Relaxed surfaces of Sc2MoO6 (P321)

Miller indices refer to the conventional cell with roughly a = 8.7 Å, c = 4.8 Å. A slab's termination, or an adsorbate's site, needn't be the most stable one. Unless it was free, the lattice is the bulk crystal's, which may come from another functional.

A (11-20) slab (12 Mo, 72 O and 24 Sc atoms), relaxed in r2SCAN with the first 36 atoms held:
108
Lattice="9.5406 0 0 0 15.0968 0 0 0 22.6195" pbc="T T F"
Sc 0 0 9.037
Sc 4.77 0 9.037
O 1.308 1.685 9.22
O 6.079 1.685 9.22
O 1.063 6.634 9.168
O 5.833 6.634 9.168
O 3.708 8.463 9.168
O 8.478 8.463 9.168
O 3.462 13.412 9.22
O 8.232 13.412 9.22
O 3.457 3.163 9.319
O 8.228 3.163 9.319
O 1.313 11.934 9.319
O 6.083 11.934 9.319
Sc 0 4.783 9.469
Sc 4.77 4.783 9.469
Sc 0 10.313 9.469
Sc 4.77 10.313 9.469
Sc 2.385 7.548 10.465
Sc 7.155 7.548 10.465
O 3.708 0.665 10.79
O 8.478 0.665 10.79
O 3.462 5.784 10.836
O 8.232 5.784 10.836
O 1.308 9.313 10.836
O 6.079 9.313 10.836
O 1.063 14.432 10.79
O 5.833 14.432 10.79
Sc 2.385 2.246 10.934
Sc 7.155 2.246 10.934
O 1.313 4.103 10.947
O 6.083 4.103 10.947
O 3.457 10.994 10.947
O 8.228 10.994 10.947
Sc 2.385 12.851 10.934
Sc 7.155 12.851 10.934
Sc 2.383 -0.001 6.407
Sc 7.154 -0.001 6.41
O 1.099 6.898 6.422
O 5.861 6.895 6.421
O 3.667 8.185 6.425
O 8.434 8.174 6.429
O 1.411 1.707 6.472
O 6.182 1.708 6.47
O 3.356 13.389 6.468
O 8.125 13.389 6.467
O 3.2 3.67 6.617
O 7.967 3.675 6.618
O 1.582 11.414 6.622
O 6.353 11.41 6.624
Sc 2.222 5.37 7.01
Sc 6.988 5.377 7.019
Sc 2.565 9.716 7.032
Sc 7.34 9.711 7.038
O 3.535 0.966 7.665
O 8.306 0.967 7.665
Mo 0.006 7.541 7.744
Mo 4.771 7.544 7.742
O 1.233 14.128 7.664
O 6.003 14.128 7.665
Mo 2.377 2.548 7.819
Mo 7.147 2.549 7.818
Mo 2.393 12.548 7.818
Mo 7.164 12.546 7.817
O 1.144 4.073 7.967
O 5.911 4.07 7.967
O 3.637 11.031 7.97
O 8.41 11.033 7.969
O 3.719 6 8.062
O 8.492 5.997 8.064
O 1.045 9.092 8.055
O 5.816 9.091 8.057
O 1.322 6.603 12.032
O 6.096 6.602 12.035
O 3.449 8.494 12.032
O 8.213 8.496 12.036
O 3.488 3.502 12.204
O 8.26 3.5 12.207
O 1.283 11.594 12.201
O 6.049 11.598 12.208
Mo -0.001 -0.001 12.326
Mo 4.772 0.001 12.325
O 1.275 1.504 12.392
O 6.053 1.5 12.395
Mo 2.452 5.092 12.354
Mo 7.23 5.097 12.357
Mo 2.321 10.004 12.352
Mo 7.079 10 12.358
O 3.497 13.592 12.392
O 8.258 13.596 12.395
Sc 4.767 7.542 13.065
Sc 0.005 7.555 13.064
Sc 0.195 2.854 13.271
Sc 4.973 2.859 13.258
Sc 4.576 12.245 13.275
Sc 9.337 12.232 13.254
O 3.943 1.104 13.525
O 8.714 1.099 13.532
O 3.541 5.983 13.535
O 8.318 5.988 13.535
O 1.23 9.114 13.534
O 5.989 9.112 13.535
O 0.827 13.989 13.522
O 5.599 14.002 13.534
O 1.41 4.381 13.709
O 6.184 4.384 13.71
O 3.359 10.718 13.709
O 8.124 10.712 13.712

A (11-20) slab (12 Mo, 72 O and 24 Sc atoms), relaxed in r2SCAN with the first 36 atoms held:
108
Lattice="9.5406 0 0 0 15.0968 0 0 0 22.6195" pbc="T T F"
O 1.41 4.381 6.41
O 6.184 4.384 6.41
O 3.359 10.718 6.41
O 8.124 10.712 6.408
O 3.943 1.104 6.594
O 8.714 1.099 6.587
O 3.541 5.983 6.584
O 8.318 5.988 6.585
O 1.23 9.114 6.586
O 5.989 9.112 6.584
O 0.827 13.989 6.597
O 5.599 14.002 6.585
Sc 0.195 2.854 6.849
Sc 4.576 12.245 6.845
Sc 4.973 2.859 6.861
Sc 9.337 12.232 6.865
Sc 4.767 7.542 7.055
Sc 0.005 7.555 7.055
O 1.275 1.504 7.727
O 6.053 1.5 7.725
O 3.497 13.592 7.727
O 8.258 13.596 7.725
Mo -0.001 -0.001 7.793
Mo 4.772 0.001 7.794
Mo 2.452 5.092 7.765
Mo 7.23 5.097 7.762
Mo 2.321 10.004 7.767
Mo 7.079 10 7.761
O 3.488 3.502 7.915
O 8.26 3.5 7.912
O 1.283 11.594 7.918
O 6.049 11.598 7.911
O 1.322 6.603 8.088
O 6.096 6.602 8.084
O 3.449 8.494 8.087
O 8.213 8.496 8.083
O 1.255 4.046 9.038
O 6.021 4.038 9.029
O 3.515 11.049 9.04
O 8.291 11.061 9.025
O 3.739 0.704 9.307
O 8.509 0.702 9.306
Sc 2.373 2.227 9.345
Sc 7.145 2.227 9.345
O 3.448 5.842 9.282
O 8.215 5.838 9.285
O 1.322 9.253 9.283
O 6.096 9.26 9.286
Sc 2.396 12.87 9.345
Sc 7.165 12.87 9.345
O 1.032 14.394 9.308
O 5.802 14.395 9.307
Sc 2.385 7.548 9.822
Sc 7.155 7.548 9.823
Sc 4.743 4.723 10.458
Sc 9.513 4.723 10.465
Sc 0.028 10.376 10.456
Sc 4.799 10.375 10.467
O 3.382 3.238 10.868
O 8.153 3.237 10.868
O 1.391 11.857 10.867
O 6.16 11.858 10.868
Sc 0 0.001 10.993
Sc 4.771 0.001 10.993
O 1.313 1.64 10.979
O 6.084 1.639 10.979
O 3.457 13.458 10.979
O 8.227 13.46 10.978
O 1.226 6.493 11.14
O 5.995 6.493 11.137
O 3.54 8.606 11.138
O 8.312 8.607 11.134
O 3.791 6.064 12.017
O 8.56 6.066 12.017
O 0.973 9.032 12.024
O 5.745 9.03 12.025
O 1.021 3.975 12.09
O 5.792 3.975 12.085
O 3.751 11.125 12.091
O 8.521 11.125 12.084
Mo 2.318 2.581 12.422
Mo 7.087 2.581 12.422
Mo 2.454 12.518 12.423
Mo 7.227 12.518 12.423
O 3.512 1.007 12.462
O 8.282 1.008 12.462
Mo 4.766 7.547 12.538
Mo 9.539 7.548 12.537
O 1.258 14.09 12.461
O 6.029 14.089 12.462
Sc 2.102 5.447 12.816
Sc 6.871 5.447 12.813
Sc 2.666 9.652 12.813
Sc 7.439 9.652 12.81
O 3.103 3.805 13.488
O 7.871 3.806 13.487
O 1.668 11.294 13.488
O 6.442 11.294 13.487
Sc 2.384 0.002 13.705
Sc 7.154 0.001 13.705
O 1.431 1.727 13.784
O 6.2 1.727 13.784
O 1.098 6.872 13.789
O 5.867 6.87 13.788
O 3.658 8.219 13.786
O 8.428 8.219 13.783
O 3.339 13.373 13.785
O 8.112 13.373 13.784

A (11-20) slab with H added as an adsorbate (1 H, 12 Mo, 72 O and 24 Sc atoms, net moment 1 μB), relaxed in r2SCAN with the first 36 atoms held:
109
Lattice="9.5406 0 0 0 15.0968 0 0 0 22.6195" pbc="T T F"
O 1.41 4.381 6.41
O 6.184 4.384 6.41
O 3.359 10.718 6.41
O 8.124 10.712 6.408
O 3.943 1.104 6.594
O 8.714 1.099 6.587
O 3.541 5.983 6.584
O 8.318 5.988 6.585
O 1.23 9.114 6.586
O 5.989 9.112 6.584
O 0.827 13.989 6.597
O 5.599 14.002 6.585
Sc 0.195 2.854 6.849
Sc 4.576 12.245 6.845
Sc 4.973 2.859 6.861
Sc 9.337 12.232 6.865
Sc 4.767 7.542 7.055
Sc 0.005 7.555 7.055
O 1.275 1.504 7.727
O 6.053 1.5 7.725
O 3.497 13.592 7.727
O 8.258 13.596 7.725
Mo -0.001 -0.001 7.793
Mo 4.772 0.001 7.794
Mo 2.452 5.092 7.765
Mo 7.23 5.097 7.762
Mo 2.321 10.004 7.767
Mo 7.079 10 7.761
O 3.488 3.502 7.915
O 8.26 3.5 7.912
O 1.283 11.594 7.918
O 6.049 11.598 7.911
O 1.322 6.603 8.088
O 6.096 6.602 8.084
O 3.449 8.494 8.087
O 8.213 8.496 8.083
O 6.037 4.054 9.02
O 3.543 11.14 8.968
O 8.337 11.087 8.981
O 1.274 4.064 9.057
O 3.493 5.844 9.241
O 8.257 5.855 9.221
O 3.747 0.731 9.301
O 8.494 0.696 9.307
Sc 7.172 2.254 9.323
O 6.111 9.239 9.296
O 1.384 9.297 9.33
Sc 2.399 12.931 9.342
O 5.791 14.358 9.34
O 1.045 14.451 9.32
Sc 2.321 2.207 9.382
Sc 7.165 12.81 9.395
Sc 7.273 7.561 9.802
Sc 2.49 7.555 9.859
Sc 4.736 10.39 10.34
Sc 4.666 4.6 10.432
Sc 0.079 10.446 10.441
Sc 0.015 4.817 10.469
O 8.247 3.273 10.802
O 3.388 3.188 10.873
O 1.415 11.925 10.858
Sc 0 0.067 11.008
Sc 4.773 0.112 11.014
O 1.276 1.698 11.038
O 6.076 1.8 10.982
O 8.308 8.857 10.974
O 6.412 11.441 10.989
O 8.215 13.445 11.011
O 3.49 13.534 10.966
O 3.641 8.719 11.064
O 1.231 6.644 11.173
O 6.055 7.089 11.432
O 8.436 6.27 11.72
O 3.834 6.011 11.809
O 6.006 4.275 11.977
O 3.795 11.226 11.992
O 1.095 4.14 12.096
O 1.002 9.095 12.157
O 8.28 1.136 12.441
Mo 7.18 2.741 12.369
Sc 7.097 9.876 12.441
O 8.773 11.164 12.357
Mo 2.525 12.564 12.403
O 1.262 14.109 12.411
O 3.487 1.098 12.502
Mo 2.31 2.729 12.497
Mo 9.412 7.704 12.494
O 6.01 14.251 12.508
Mo 7.286 12.746 12.578
Mo 4.751 7.421 12.734
Sc 2.875 9.63 12.801
Sc 2.161 5.717 12.851
Sc 7.042 5.612 12.959
O 5.213 9.189 12.982
H 9.509 11.232 12.997
O 8.026 3.951 13.437
O 3.137 3.949 13.499
O 3.094 7.682 13.54
O 8.053 8.332 13.488
O 1.779 11.277 13.462
O 6.584 11.484 13.614
Sc 2.306 0.072 13.668
Sc 7.112 0.196 13.749
O 6.239 1.995 13.747
O 1.43 1.855 13.834
O 0.62 6.759 13.786
O 3.319 13.462 13.782
O 8.236 13.703 13.906
O 5.586 6.544 14.03

A (11-20) slab with H added as an adsorbate (1 H, 12 Mo, 72 O and 24 Sc atoms, net moment 1 μB), relaxed in r2SCAN with the first 36 atoms held:
109
Lattice="9.5406 0 0 0 15.0968 0 0 0 22.6195" pbc="T T F"
O 1.41 4.381 6.41
O 6.184 4.384 6.41
O 3.359 10.718 6.41
O 8.124 10.712 6.408
O 3.943 1.104 6.594
O 8.714 1.099 6.587
O 3.541 5.983 6.584
O 8.318 5.988 6.585
O 1.23 9.114 6.586
O 5.989 9.112 6.584
O 0.827 13.989 6.597
O 5.599 14.002 6.585
Sc 0.195 2.854 6.849
Sc 4.576 12.245 6.845
Sc 4.973 2.859 6.861
Sc 9.337 12.232 6.865
Sc 4.767 7.542 7.055
Sc 0.005 7.555 7.055
O 1.275 1.504 7.727
O 6.053 1.5 7.725
O 3.497 13.592 7.727
O 8.258 13.596 7.725
Mo -0.001 -0.001 7.793
Mo 4.772 0.001 7.794
Mo 2.452 5.092 7.765
Mo 7.23 5.097 7.762
Mo 2.321 10.004 7.767
Mo 7.079 10 7.761
O 3.488 3.502 7.915
O 8.26 3.5 7.912
O 1.283 11.594 7.918
O 6.049 11.598 7.911
O 1.322 6.603 8.088
O 6.096 6.602 8.084
O 3.449 8.494 8.087
O 8.213 8.496 8.083
O 1.256 4.042 9.048
O 6.018 4.048 9.038
O 8.282 11.055 9.038
O 3.517 11.063 9.063
O 3.738 0.711 9.306
O 8.489 0.723 9.285
O 3.454 5.844 9.275
O 8.224 5.835 9.28
O 6.085 9.242 9.281
O 1.32 9.255 9.275
Sc 7.161 12.868 9.325
O 1.013 14.388 9.315
O 5.78 14.376 9.316
Sc 2.364 2.231 9.359
Sc 7.13 2.261 9.353
Sc 2.387 12.877 9.354
Sc 2.38 7.539 9.832
Sc 7.161 7.533 9.831
Sc 4.793 10.281 10.448
Sc 9.514 4.739 10.476
Sc 4.75 4.759 10.476
Sc 0.023 10.342 10.471
Sc 9.484 0.071 10.946
O 3.38 3.246 10.885
O 8.158 3.238 10.882
O 1.455 11.817 10.907
O 6.127 11.859 10.873
O 8.202 13.482 10.948
Sc 4.787 0.049 10.991
O 1.327 1.612 11.003
O 6.089 1.635 10.978
O 1.239 6.468 11.131
O 6.023 6.466 11.139
O 3.512 8.647 11.13
O 8.288 8.629 11.124
O 3.349 13.542 11.066
O 8.557 6.048 12.012
O 3.786 6.064 11.998
O 0.958 9.035 12.01
O 5.75 9.038 12.044
O 1.028 3.972 12.118
O 5.795 3.964 12.104
O 8.502 11.142 12.062
O 3.84 11.076 12.185
O 3.542 1.026 12.449
Mo 2.334 2.643 12.441
Mo 7.087 2.605 12.448
Mo 2.58 12.369 12.433
Mo 7.185 12.504 12.375
O 8.279 1.014 12.466
Mo 9.512 7.545 12.543
O 6.005 14.079 12.486
Mo 4.785 7.532 12.563
O 1.024 14.039 12.596
Sc 2.102 5.51 12.828
Sc 6.871 5.471 12.838
Sc 2.642 9.541 12.844
Sc 7.445 9.639 12.829
H 0.227 13.669 13.064
O 3.126 3.836 13.506
O 7.884 3.803 13.509
O 1.65 11.254 13.493
O 6.464 11.331 13.519
Sc 2.424 0.023 13.64
O 8.209 13.411 13.692
Sc 7.162 15.09 13.702
O 1.495 1.727 13.817
O 6.208 1.723 13.798
O 1.118 6.92 13.807
O 5.888 6.861 13.839
O 3.624 8.159 13.828
O 8.378 8.193 13.805
O 3.293 13.351 13.805

A (11-20) slab with H added as an adsorbate (1 H, 12 Mo, 72 O and 24 Sc atoms, net moment 1 μB), relaxed in r2SCAN with the first 36 atoms held:
109
Lattice="9.5406 0 0 0 15.0968 0 0 0 22.6195" pbc="T T F"
Sc 2.383 -0.001 6.408
Sc 7.154 -0.001 6.41
O 1.099 6.898 6.422
O 5.861 6.895 6.421
O 3.667 8.185 6.425
O 8.434 8.174 6.429
O 1.411 1.707 6.472
O 6.182 1.708 6.47
O 3.356 13.389 6.468
O 8.125 13.389 6.467
O 3.2 3.67 6.617
O 7.967 3.675 6.619
O 1.582 11.414 6.622
O 6.353 11.41 6.625
Sc 2.222 5.37 7.01
Sc 6.988 5.377 7.02
Sc 2.565 9.716 7.032
Sc 7.34 9.711 7.039
O 3.535 0.966 7.665
O 8.306 0.967 7.665
Mo 0.006 7.541 7.745
Mo 4.771 7.544 7.743
O 1.233 14.128 7.665
O 6.003 14.128 7.665
Mo 2.377 2.548 7.82
Mo 7.147 2.549 7.818
Mo 2.393 12.548 7.818
Mo 7.164 12.546 7.817
O 1.144 4.073 7.967
O 5.911 4.07 7.968
O 3.637 11.031 7.97
O 8.41 11.033 7.97
O 3.719 6 8.062
O 8.492 5.997 8.064
O 1.045 9.092 8.055
O 5.816 9.091 8.057
O 1.145 6.524 9.063
O 5.916 6.522 9.059
O 3.61 8.579 9.052
O 8.381 8.582 9.051
Sc 0.003 0.004 9.193
Sc 4.766 0.007 9.195
O 1.356 1.657 9.217
O 6.129 1.671 9.22
O 3.424 13.434 9.214
O 8.206 13.427 9.215
O 3.463 3.256 9.284
O 8.231 3.262 9.292
O 1.31 11.84 9.287
O 6.085 11.819 9.28
Sc 0.058 4.771 9.692
Sc 4.827 4.773 9.692
Sc 4.701 10.318 9.694
Sc 9.487 10.324 9.687
Sc 2.384 7.549 10.258
Sc 7.15 7.553 10.255
Sc 2.499 2.22 10.801
Sc 7.244 2.259 10.815
Sc 2.316 12.85 10.819
Sc 7.083 12.81 10.789
O 5.759 14.292 10.809
O 3.902 0.815 10.895
O 8.643 0.827 10.888
O 0.968 8.971 10.95
O 0.975 14.351 10.88
O 3.78 6.12 10.959
O 8.551 6.123 10.959
O 5.73 8.967 10.96
O 1.223 3.913 11.234
O 5.999 3.947 11.244
O 3.5 11.1 11.258
O 8.301 11.136 11.265
O 1.549 6.455 11.983
O 6.332 6.477 11.99
O 3.169 8.605 12.025
O 7.948 8.631 12.008
O 3.554 3.628 12.122
O 1.196 11.499 12.145
O 5.96 11.485 12.124
O 8.32 3.632 12.156
O 3.378 13.673 12.306
O 8.14 13.735 12.285
O 1.523 1.374 12.408
O 6.23 1.424 12.407
Sc 0.009 7.586 12.367
Sc 4.774 7.573 12.38
Mo 4.934 15.048 12.418
Mo 0.025 15.091 12.458
Mo 2.654 5.16 12.624
Mo 7.44 5.182 12.636
Mo 2.119 9.969 12.634
Mo 6.885 9.969 12.638
Sc 0.481 2.964 12.954
Sc 5.244 3.011 12.981
Sc 4.284 12.146 13.01
Sc 9.068 12.16 13.001
H 3.082 1.313 13.537
O 8.914 1.255 13.549
O 4.049 1.361 13.641
O 3.805 6.074 13.595
O 8.59 6.107 13.598
O 0.933 9.058 13.584
O 5.717 9.052 13.597
O 0.659 13.84 13.582
O 5.462 13.82 13.591
O 1.63 4.389 13.875
O 6.398 4.446 13.889
O 3.115 10.705 13.914
O 7.889 10.731 13.901

A (11-20) slab with H added as an adsorbate (1 H, 12 Mo, 72 O and 24 Sc atoms, net moment 1 μB), relaxed in r2SCAN with the first 36 atoms held:
109
Lattice="9.5406 0 0 0 15.0968 0 0 0 22.6195" pbc="T T F"
O 1.41 4.381 6.41
O 6.184 4.384 6.41
O 3.359 10.718 6.41
O 8.124 10.712 6.408
O 3.943 1.104 6.594
O 8.714 1.099 6.587
O 3.541 5.983 6.584
O 8.318 5.988 6.585
O 1.23 9.114 6.586
O 5.989 9.112 6.584
O 0.827 13.989 6.597
O 5.599 14.002 6.585
Sc 0.195 2.854 6.849
Sc 4.576 12.245 6.845
Sc 4.973 2.859 6.861
Sc 9.337 12.232 6.865
Sc 4.767 7.542 7.055
Sc 0.005 7.555 7.055
O 1.275 1.504 7.727
O 6.053 1.5 7.725
O 3.497 13.592 7.727
O 8.258 13.596 7.725
Mo -0.001 -0.001 7.793
Mo 4.772 0.001 7.794
Mo 2.452 5.092 7.765
Mo 7.23 5.097 7.762
Mo 2.321 10.004 7.767
Mo 7.079 10 7.761
O 3.488 3.502 7.915
O 8.26 3.5 7.912
O 1.283 11.594 7.918
O 6.049 11.598 7.911
O 1.322 6.603 8.088
O 6.096 6.602 8.084
O 3.449 8.494 8.087
O 8.213 8.496 8.083
O 6.015 4.033 9.032
O 1.251 4.05 9.036
O 3.514 11.045 9.04
O 8.288 11.061 9.025
O 3.74 0.714 9.306
O 8.509 0.7 9.31
Sc 2.388 2.235 9.319
Sc 7.146 2.229 9.342
O 3.453 5.838 9.282
O 8.217 5.833 9.288
O 1.323 9.253 9.281
O 6.095 9.259 9.283
Sc 2.4 12.861 9.346
Sc 7.156 12.872 9.338
O 1.024 14.374 9.302
O 5.8 14.401 9.303
Sc 2.391 7.551 9.82
Sc 7.158 7.55 9.823
Sc 4.743 4.719 10.465
Sc 9.525 4.739 10.483
Sc 0.031 10.381 10.454
Sc 4.794 10.37 10.471
O 1.272 1.613 10.916
O 3.321 3.28 10.895
O 8.119 3.272 10.885
O 1.382 11.866 10.871
O 6.153 11.858 10.869
Sc 4.744 -0.001 11.011
O 6.076 1.662 10.982
O 3.457 13.443 10.975
O 8.223 13.446 10.973
Sc 9.533 15.043 10.985
O 1.249 6.489 11.138
O 6.013 6.468 11.124
O 3.552 8.6 11.145
O 8.326 8.602 11.136
O 3.806 6.079 12.018
O 8.581 6.08 12.025
O 0.991 9.042 12.002
O 5.771 9.023 11.996
O 3.744 11.115 12.092
O 8.515 11.118 12.085
O 0.966 4.018 12.166
O 5.716 3.973 12.168
Mo 2.19 2.526 12.346
O 3.524 0.94 12.436
Mo 7.088 2.559 12.423
Mo 2.447 12.526 12.431
Mo 7.211 12.501 12.423
O 8.283 1.004 12.463
Mo 0.026 7.557 12.533
Mo 4.781 7.557 12.535
O 1.278 14.098 12.492
O 6.033 14.082 12.46
Sc 2.124 5.442 12.828
Sc 6.882 5.444 12.79
Sc 7.451 9.639 12.815
Sc 2.67 9.656 12.829
H 4.192 3.825 13.339
O 7.851 3.793 13.489
O 1.663 11.293 13.491
O 6.433 11.277 13.487
O 3.247 3.867 13.572
Sc 2.466 0.007 13.723
Sc 7.155 15.082 13.708
O 6.195 1.709 13.79
O 1.488 1.753 13.823
O 1.15 6.904 13.778
O 5.901 6.875 13.771
O 3.709 8.246 13.798
O 8.471 8.233 13.791
O 3.368 13.348 13.786
O 8.106 13.358 13.781

A (11-20) slab (12 Mo, 72 O and 24 Sc atoms), relaxed in r2SCAN with the first 36 atoms held:
108
Lattice="9.5406 0 0 0 15.0968 0 0 0 22.6195" pbc="T T F"
Sc 2.383 -0.001 6.408
Sc 7.154 -0.001 6.41
O 1.099 6.898 6.422
O 5.861 6.895 6.421
O 3.667 8.185 6.425
O 8.434 8.174 6.429
O 1.411 1.707 6.472
O 6.182 1.708 6.47
O 3.356 13.389 6.468
O 8.125 13.389 6.467
O 3.2 3.67 6.617
O 7.967 3.675 6.619
O 1.582 11.414 6.622
O 6.353 11.41 6.625
Sc 2.222 5.37 7.01
Sc 6.988 5.377 7.02
Sc 2.565 9.716 7.032
Sc 7.34 9.711 7.039
O 3.535 0.966 7.665
O 8.306 0.967 7.665
Mo 0.006 7.541 7.745
Mo 4.771 7.544 7.743
O 1.233 14.128 7.665
O 6.003 14.128 7.665
Mo 2.377 2.548 7.82
Mo 7.147 2.549 7.818
Mo 2.393 12.548 7.818
Mo 7.164 12.546 7.817
O 1.144 4.073 7.967
O 5.911 4.07 7.968
O 3.637 11.031 7.97
O 8.41 11.033 7.97
O 3.719 6 8.062
O 8.492 5.997 8.064
O 1.045 9.092 8.055
O 5.816 9.091 8.057
O 1.146 6.526 9.066
O 5.92 6.523 9.06
O 3.611 8.579 9.054
O 8.381 8.581 9.053
Sc -0.001 -0.001 9.194
Sc 4.771 -0.001 9.193
O 1.352 1.669 9.219
O 6.123 1.669 9.218
O 3.42 13.429 9.218
O 8.189 13.43 9.217
O 3.469 3.264 9.282
O 8.24 3.265 9.282
O 1.306 11.83 9.283
O 6.075 11.83 9.283
Sc 0.064 4.775 9.696
Sc 4.835 4.775 9.697
Sc 4.706 10.321 9.695
Sc 9.476 10.321 9.696
Sc 2.387 7.549 10.263
Sc 7.157 7.548 10.259
Sc 2.489 2.259 10.802
Sc 7.26 2.26 10.801
Sc 2.283 12.842 10.802
Sc 7.055 12.841 10.801
O 3.843 0.797 10.867
O 8.61 0.795 10.867
O 0.93 14.303 10.866
O 5.704 14.306 10.866
O 3.793 6.125 10.961
O 8.563 6.124 10.961
O 0.973 8.971 10.959
O 5.743 8.971 10.959
O 1.248 3.944 11.253
O 6.02 3.947 11.251
O 3.52 11.15 11.258
O 8.29 11.149 11.256
O 1.573 6.467 12.005
O 6.344 6.468 12.003
O 3.193 8.632 12.009
O 7.962 8.631 12.007
O 3.577 3.62 12.147
O 8.347 3.618 12.149
O 1.196 11.487 12.145
O 5.965 11.487 12.145
O 1.432 1.361 12.3
O 6.205 1.365 12.303
O 3.342 13.74 12.298
O 8.11 13.735 12.302
Sc 0.006 7.561 12.375
Sc 4.776 7.558 12.375
Mo 0.001 0.003 12.454
Mo 4.773 0.007 12.453
Mo 2.659 5.149 12.641
Mo 7.432 5.151 12.639
Mo 2.122 9.964 12.64
Mo 6.888 9.961 12.639
Sc 0.489 2.941 12.982
Sc 5.26 2.945 12.982
Sc 4.289 12.169 12.987
Sc 9.058 12.164 12.987
O 4.119 1.262 13.558
O 8.889 1.258 13.56
O 3.814 6.075 13.599
O 8.586 6.079 13.598
O 0.957 9.041 13.595
O 5.726 9.038 13.596
O 0.653 13.844 13.562
O 5.423 13.848 13.563
O 1.639 4.386 13.893
O 6.409 4.392 13.891
O 3.134 10.724 13.899
O 7.902 10.72 13.897
